Relaxed crystal structures

Pb2SiSe4 (P21/c), relaxed in r2SCAN+rVV10:
{"group": "P2_1/c", "cell": {"a": 8.557, "b": 7.135, "c": 13.696, "beta": 108.06}, "sites": [["Pb", "4e", 0.0552, 0.1541, 0.3718], ["Pb", "4e", 0.4422, 0.6469, 0.1347], ["Si", "4e", 0.2023, 0.2422, 0.1438], ["Se", "4e", 0.0701, 0.7386, 0.9457], ["Se", "4e", 0.2543, 0.527, 0.7364], ["Se", "4e", 0.2704, 0.0246, 0.7635], ["Se", "4e", 0.3686, 0.2331, 0.5422]]}

Na6Si2Se7 (C2/c), relaxed in r2SCAN+rVV10:
{"group": "C2/c", "cell": {"a": 9.308, "b": 10.751, "c": 15.602, "beta": 104.85}, "sites": [["Na", "4a", 0, 0, 0], ["Na", "4e", 0, 0.0817, 0.25], ["Na", "8f", 0.1218, 0.3548, 0.5755], ["Na", "8f", 0.2271, 0.22, 0.86], ["Si", "8f", 0.1565, 0.42, 0.3613], ["Se", "4e", 0, 0.5375, 0.25], ["Se", "8f", 0.0519, 0.2444, 0.3953], ["Se", "8f", 0.1313, 0.1234, 0.6785], ["Se", "8f", 0.1945, 0.4348, 0.9709]]}

Tl2SiSe3 (P-1), relaxed in r2SCAN+rVV10:
{"group": "P-1", "cell": {"a": 6.802, "b": 6.878, "c": 8.693, "alpha": 111.47, "beta": 91.04, "gamma": 112.92}, "sites": [["Tl", "2i", 0.0598, 0.3888, 0.1686], ["Tl", "2i", 0.3216, 0.2461, 0.6048], ["Si", "2i", 0.4537, 0.0681, 0.1814], ["Se", "2i", 0.1145, 0.984, 0.2299], ["Se", "2i", 0.2849, 0.7407, 0.59], ["Se", "2i", 0.4733, 0.7358, 0.9947]]}

Tl2HgSiSe4 (I-42m), relaxed in r2SCAN+rVV10:
{"group": "I-42m", "cell": {"a": 7.969, "c": 6.744}, "sites": [["Tl", "4c", 0, 0.5, 0], ["Hg", "2a", 0, 0, 0], ["Si", "2b", 0, 0, 0.5], ["Se", "8i", 0.1627, 0.1627, 0.294]]}

Cs2SiSe4 (C2/m), relaxed in r2SCAN+rVV10:
{"group": "C2/m", "cell": {"a": 15.162, "b": 7.577, "c": 10.027, "beta": 121.97}, "sites": [["Cs", "4i", 0.0878, 0, 0.3522], ["Cs", "4i", 0.3407, 0, 0.2186], ["Si", "4i", 0.3435, 0, 0.7997], ["Se", "4i", 0.1869, 0, 0.7687], ["Se", "4i", 0.3731, 0, 0.6072], ["Se", "8j", 0.0887, 0.2554, 0.0361]]}
